Relaxed crystal structures

LiNb13O33 (C2/m), relaxed in r2SCAN:
{"group": "C2/m", "cell": {"a": 22.475, "b": 3.811, "c": 15.458, "beta": 91.85}, "sites": [["Li", "2a", 0, 0, 0], ["Nb", "2d", 0, 0.5, 0.5], ["Nb", "4i", 0.2081, 0, 0.1255], ["Nb", "4i", 0.2754, 0, 0.363], ["Nb", "4i", 0.3448, 0, 0.5957], ["Nb", "4i", 0.3644, 0, 0.0314], ["Nb", "4i", 0.4137, 0, 0.8248], ["Nb", "4i", 0.4295, 0, 0.2714], ["O", "2c", 0, 0, 0.5], ["O", "4i", 0.0709, 0, 0.7467], ["O", "4i", 0.1093, 0, 0.1622], ["O", "4i", 0.152, 0, 0.9969], ["O", "4i", 0.1795, 0, 0.3998], ["O", "4i", 0.2326, 0, 0.2355], ["O", "4i", 0.2493, 0, 0.6375], ["O", "4i", 0.2779, 0, 0.0692], ["O", "4i", 0.3048, 0, 0.4738], ["O", "4i", 0.3188, 0, 0.8892], ["O", "4i", 0.3465, 0, 0.3055], ["O", "4i", 0.3717, 0, 0.7136], ["O", "4i", 0.4006, 0, 0.1341], ["O", "4i", 0.4179, 0, 0.5486], ["O", "4i", 0.4335, 0, 0.9564], ["O", "4i", 0.4652, 0, 0.3801], ["O", "4i", 0.4885, 0, 0.7907]]}

NbON (P21/c), relaxed in r2SCAN:
{"group": "P2_1/c", "cell": {"a": 4.982, "b": 5.04, "c": 5.197, "beta": 99.71}, "sites": [["Nb", "4e", 0.2926, 0.0482, 0.2196], ["O", "4e", 0.0607, 0.3218, 0.3496], ["N", "4e", 0.4451, 0.755, 0.4747]]}

HfNbO3N (P21), relaxed in r2SCAN:
{"group": "P2_1", "cell": {"a": 5.056, "b": 5.089, "c": 5.294, "beta": 99.11}, "sites": [["Nb", "2a", 0.2891, 0.045, 0.9663], ["Hf", "2a", 0.7203, 0.9496, 0.5348], ["N", "2a", 0.4492, 0.7548, 0.2054], ["O", "2a", 0.554, 0.2441, 0.2774], ["O", "2a", 0.0588, 0.2909, 0.1061], ["O", "2a", 0.9292, 0.6548, 0.3906]]}

TiNbO3N (P21), relaxed in r2SCAN:
{"group": "P2_1", "cell": {"a": 4.902, "b": 4.968, "c": 5.136, "beta": 100.01}, "sites": [["Nb", "2a", 0.2864, 0.045, 0.964], ["Ti", "2a", 0.7186, 0.9372, 0.528], ["N", "2a", 0.451, 0.7528, 0.2186], ["O", "2a", 0.5561, 0.2391, 0.285], ["O", "2a", 0.0638, 0.308, 0.1106], ["O", "2a", 0.9432, 0.6672, 0.4038]]}

TiNbO3N (P21), relaxed in r2SCAN:
{"group": "P2_1", "cell": {"a": 5.643, "b": 4.994, "c": 4.667, "beta": 89.28}, "sites": [["Nb", "2a", 0.9317, 0.25, 0.766], ["Ti", "2a", 0.569, 0.7687, 0.7499], ["N", "2a", 0.1413, 0.4195, 0.0254], ["O", "2a", 0.1382, 0.0837, 0.4814], ["O", "2a", 0.3772, 0.5809, 0.4806], ["O", "2a", 0.3705, 0.9234, 0.0239]]}

ZrNbO3N (P-1), relaxed in r2SCAN:
{"group": "P-1", "cell": {"a": 5.075, "b": 7.329, "c": 7.385, "alpha": 91.51, "beta": 97.16, "gamma": 82.96}, "sites": [["Nb", "2i", 0.2964, 0.1656, 0.889], ["Nb", "2i", 0.703, 0.3794, 0.1579], ["Zr", "2i", 0.2681, 0.666, 0.3746], ["Zr", "2i", 0.7259, 0.8793, 0.6697], ["N", "2i", 0.444, 0.8894, 0.8704], ["N", "2i", 0.448, 0.6332, 0.1062], ["O", "2i", 0.4491, 0.3903, 0.3613], ["O", "2i", 0.4501, 0.1353, 0.6127], ["O", "2i", 0.0596, 0.2441, 0.0786], ["O", "2i", 0.0689, 0.7323, 0.5963], ["O", "2i", 0.0469, 0.91, 0.2578], ["O", "2i", 0.0785, 0.417, 0.7659]]}

Ti2NbO5N (P21/c), relaxed in r2SCAN:
{"group": "P2_1/c", "cell": {"a": 6.423, "b": 4.936, "c": 15.297, "beta": 131.73}, "sites": [["Nb", "4e", 0.7215, 0.9534, 0.3131], ["Ti", "4e", 0.72, 0.9324, 0.6454], ["Ti", "4e", 0.7129, 0.9578, 0.9765], ["N", "4e", 0.5502, 0.2488, 0.34], ["O", "4e", 0.5531, 0.2397, 0.6714], ["O", "4e", 0.5562, 0.24, 0.0089], ["O", "4e", 0.941, 0.6795, 0.4316], ["O", "4e", 0.9432, 0.6658, 0.7624], ["O", "4e", 0.93, 0.6871, 0.0953]]}

TiTaNbO4N2 (P-1), relaxed in r2SCAN:
{"group": "P-1", "cell": {"a": 4.927, "b": 7.164, "c": 11.225, "alpha": 73.13, "beta": 94.53, "gamma": 82.93}, "sites": [["Nb", "2i", 0.2922, 0.2023, 0.9241], ["Nb", "2i", 0.2955, 0.3434, 0.5546], ["Ta", "2i", 0.2946, 0.873, 0.5868], ["Ta", "2i", 0.2936, 0.6736, 0.89], ["Ti", "2i", 0.2746, 0.5445, 0.2531], ["Ti", "2i", 0.2733, 0.0031, 0.2218], ["N", "2i", 0.4504, 0.5983, 0.5825], ["N", "2i", 0.4527, 0.9365, 0.9059], ["N", "2i", 0.4426, 0.9292, 0.4037], ["N", "2i", 0.4444, 0.5981, 0.0747], ["O", "2i", 0.4372, 0.2711, 0.2435], ["O", "2i", 0.4486, 0.2659, 0.7408], ["O", "2i", 0.0563, 0.2103, 0.0579], ["O", "2i", 0.0595, 0.5432, 0.3908], ["O", "2i", 0.0697, 0.874, 0.7243], ["O", "2i", 0.0645, 0.8249, 0.1776], ["O", "2i", 0.0606, 0.1593, 0.5067], ["O", "2i", 0.06, 0.4941, 0.8398]]}

TiNbO3N (P1), relaxed in r2SCAN:
{"group": "P1", "cell": {"a": 4.895, "b": 4.974, "c": 5.13, "alpha": 88.97, "beta": 100.07, "gamma": 90.19}, "sites": [["Nb", "1a", 0.29, 0.045, 0.215], ["Nb", "1a", 0.2953, 0.4495, 0.7163], ["Ti", "1a", 0.7226, 0.5486, 0.2857], ["Ti", "1a", 0.7258, 0.9368, 0.7817], ["N", "1a", 0.4555, 0.7484, 0.4712], ["N", "1a", 0.5514, 0.2643, 0.0293], ["O", "1a", 0.5631, 0.2347, 0.5312], ["O", "1a", 0.4452, 0.7496, 0.9675], ["O", "1a", 0.0678, 0.3119, 0.3521], ["O", "1a", 0.9361, 0.811, 0.1425], ["O", "1a", 0.9453, 0.665, 0.6546], ["O", "1a", 0.061, 0.162, 0.8408]]}

HfTiNb2O6N2 (P-1), relaxed in r2SCAN:
{"group": "P-1", "cell": {"a": 6.613, "b": 7.21, "c": 7.256, "alpha": 92.17, "beta": 61.12, "gamma": 118.8}, "sites": [["Nb", "2i", 0.291, 0.8122, 0.239], ["Nb", "2i", 0.2986, 0.2651, 0.1862], ["Hf", "2i", 0.2777, 0.3037, 0.7409], ["Ti", "2i", 0.267, 0.7574, 0.6987], ["N", "2i", 0.4469, 0.6178, 0.1398], ["N", "2i", 0.4412, 0.8579, 0.8807], ["O", "2i", 0.4588, 0.1172, 0.6275], ["O", "2i", 0.4417, 0.3555, 0.3883], ["O", "2i", 0.059, 0.7655, 0.5517], ["O", "2i", 0.0485, 0.2513, 0.071], ["O", "2i", 0.0657, 0.4517, 0.7356], ["O", "2i", 0.0692, 0.9495, 0.2349]]}

HfTiNb2O6N2 (P-1), relaxed in r2SCAN:
{"group": "P-1", "cell": {"a": 5.002, "b": 7.166, "c": 7.305, "alpha": 93.12, "beta": 94.15, "gamma": 82.65}, "sites": [["Nb", "2i", 0.2953, 0.1616, 0.8935], ["Nb", "2i", 0.6856, 0.3858, 0.1659], ["Ti", "2i", 0.2372, 0.6744, 0.3497], ["Hf", "2i", 0.7349, 0.8709, 0.6535], ["N", "2i", 0.4542, 0.8898, 0.86], ["N", "2i", 0.442, 0.6424, 0.1016], ["O", "2i", 0.3973, 0.4115, 0.3469], ["O", "2i", 0.476, 0.1461, 0.6083], ["O", "2i", 0.0467, 0.2329, 0.0878], ["O", "2i", 0.1007, 0.7143, 0.5813], ["O", "2i", 0.0334, 0.9146, 0.2716], ["O", "2i", 0.0801, 0.4093, 0.7765]]}

ZrTiNb2O6N2 (P-1), relaxed in r2SCAN:
{"group": "P-1", "cell": {"a": 5.018, "b": 7.19, "c": 7.294, "alpha": 93.31, "beta": 93.38, "gamma": 82.69}, "sites": [["Nb", "2i", 0.2972, 0.1612, 0.8942], ["Nb", "2i", 0.6836, 0.3866, 0.1667], ["Ti", "2i", 0.2321, 0.6751, 0.3451], ["Zr", "2i", 0.7388, 0.8705, 0.6502], ["N", "2i", 0.4563, 0.8896, 0.8596], ["N", "2i", 0.4419, 0.6432, 0.1003], ["O", "2i", 0.3924, 0.4138, 0.3448], ["O", "2i", 0.4818, 0.1478, 0.6097], ["O", "2i", 0.0439, 0.23, 0.0867], ["O", "2i", 0.1071, 0.7095, 0.5818], ["O", "2i", 0.0247, 0.9151, 0.2768], ["O", "2i", 0.0832, 0.4092, 0.7795]]}

ZrTiNb2O6N2 (P-1), relaxed in r2SCAN:
{"group": "P-1", "cell": {"a": 10.045, "b": 5, "c": 5.252, "alpha": 88.72, "beta": 98.45, "gamma": 88.44}, "sites": [["Nb", "2i", 0.8966, 0.0549, 0.2258], ["Nb", "2i", 0.8981, 0.4598, 0.725], ["Ti", "2i", 0.3729, 0.0334, 0.1894], ["Zr", "2i", 0.3932, 0.4492, 0.7131], ["N", "2i", 0.9714, 0.7545, 0.4718], ["N", "2i", 0.9714, 0.7478, 0.9728], ["O", "2i", 0.7857, 0.3236, 0.3726], ["O", "2i", 0.7789, 0.2126, 0.8738], ["O", "2i", 0.4564, 0.7561, 0.4337], ["O", "2i", 0.4889, 0.7513, 0.9453], ["O", "2i", 0.284, 0.2894, 0.3483], ["O", "2i", 0.2772, 0.1555, 0.8508]]}

ZrTiNb2O6N2 (P-1), relaxed in r2SCAN:
{"group": "P-1", "cell": {"a": 6.661, "b": 7.766, "c": 6.763, "alpha": 90.07, "beta": 105.9, "gamma": 73.28}, "sites": [["Nb", "2i", 0.3787, 0.9065, 0.291], ["Nb", "2i", 0.3984, 0.3962, 0.3042], ["Ti", "2i", 0.2143, 0.9488, 0.7131], ["Zr", "2i", 0.2082, 0.4456, 0.7207], ["N", "2i", 0.5113, 0.8752, 0.6451], ["N", "2i", 0.5266, 0.3664, 0.6529], ["O", "2i", 0.2643, 0.9345, 1.0039], ["O", "2i", 0.253, 0.4328, 0.0258], ["O", "2i", 0.1081, 0.9751, 0.3689], ["O", "2i", 0.1249, 0.4614, 0.3798], ["O", "2i", 0.7191, 0.8294, 0.2791], ["O", "2i", 0.7211, 0.3118, 0.2822]]}
